Relaxed surfaces of Rb2S9Sc6 (P-31m)

Miller indices refer to the conventional cell with roughly a = 6.4 Å, c = 10.9 Å. A slab's termination, or an adsorbate's site, needn't be the most stable one. Unless it was free, the lattice is the bulk crystal's, which may come from another functional.

A (0001) slab (Rb2S9Sc6), relaxed in r2SCAN:
17
Lattice="6.4608 0 0 -3.2304 5.5953 0 0 0 26.7656" pbc="T T F"
Rb 0 3.73 8.205
S 2.147 0.012 10.447
S 5.377 1.853 10.447
S 2.167 3.73 10.447
Sc 4.308 0 11.785
Sc 1.077 1.865 11.785
Sc -2.154 3.731 11.785
S 0 0 13.383
S 3.23 1.865 13.383
S 0 3.73 13.383
Sc 2.153 0 14.981
Sc -1.077 1.865 14.981
Sc 2.154 3.731 14.981
S 1.063 1.865 16.319
S -2.147 3.742 16.319
S 1.083 5.583 16.319
Rb 3.23 1.865 18.56

A (0001) slab with S9Sc6 beyond the crystal's formula (Rb6S36Sc24), relaxed in r2SCAN:
66
Lattice="6.4608 0 0 0 11.1905 0 0 0 37.6312" pbc="T T F"
Rb 0.006 7.46 8.138
S 5.373 1.865 10.436
S 2.145 3.745 10.441
S 2.145 11.176 10.441
S 5.384 5.601 10.458
S 2.167 7.46 10.454
S 5.384 9.32 10.457
Sc 4.292 0.014 11.704
Sc 1.066 1.865 11.676
Sc 4.292 3.716 11.704
Sc 1.086 5.582 11.762
Sc 4.309 7.46 11.787
Sc 1.086 9.338 11.761
S 6.453 0.007 13.373
S 3.219 1.865 13.368
S 6.453 3.723 13.372
S 3.235 5.588 13.382
S 0.009 7.46 13.386
S 3.235 9.333 13.382
Sc 5.391 1.864 14.975
Sc 2.156 3.738 14.973
Sc 5.381 5.602 14.975
Sc 2.148 7.46 14.974
Sc 5.382 9.319 14.975
Sc 2.155 11.183 14.972
S 4.31 0.004 16.314
S 1.075 1.862 16.313
S 4.304 3.728 16.314
S 1.079 5.591 16.32
S 4.304 7.457 16.323
S 1.074 9.334 16.321
Rb 3.225 1.863 18.813
Rb 6.455 3.728 18.813
Rb 0.006 7.462 18.818
Rb 3.236 9.328 18.818
S 5.387 1.857 21.31
S 2.157 3.734 21.308
S 5.381 5.599 21.311
S 2.157 7.462 21.317
S 5.386 9.329 21.318
S 2.151 11.187 21.317
Sc 4.306 0.007 22.659
Sc 1.079 1.872 22.656
Sc 4.313 3.73 22.657
Sc 1.08 5.589 22.656
Sc 4.305 7.453 22.659
Sc 1.07 9.327 22.657
S 3.225 1.858 24.25
S 6.452 3.73 24.245
S 3.225 5.602 24.249
S 0.008 7.468 24.259
S 3.242 9.326 24.263
S 0.008 11.183 24.259
Sc 2.152 3.73 25.844
Sc 5.374 1.853 25.87
Sc 5.375 5.608 25.869
Sc 2.169 7.474 25.927
Sc 2.169 11.177 25.927
Sc 5.395 9.326 25.955
S 4.316 0.015 27.19
S 1.077 1.871 27.174
S 4.294 3.73 27.177
S 1.077 5.59 27.174
S 4.316 7.446 27.19
S 1.088 9.325 27.195
Rb 6.455 3.73 29.493
